Relaxed structures: SrCu4P2

In SrCu4P2, every Cu atom was replaced by Ag or Au. Each began in the structure of SrCu4P2, and the atoms and the lattice relaxed within its symmetry.

SrCu4P2 (R-3m), relaxed in MS0 (VASP):
{"group": "R-3m", "cell": {"a": 4.019, "c": 23.213}, "sites": [["Cu", "6c", 0, 0, 0.1452], ["Cu", "6c", 0, 0, 0.4376], ["P", "6c", 0, 0, 0.2451], ["Sr", "3a", 0, 0, 0]]}

SrAu4P2 (R-3m), unstable to distortion according to a learned potential, relaxed in MS0 (VASP):
{"group": "R-3m", "cell": {"a": 4.394, "c": 24.476}, "sites": [["Au", "6c", 0, 0, 0.1488], ["Au", "6c", 0, 0, 0.422], ["P", "6c", 0, 0, 0.2508], ["Sr", "3a", 0, 0, 0]]}
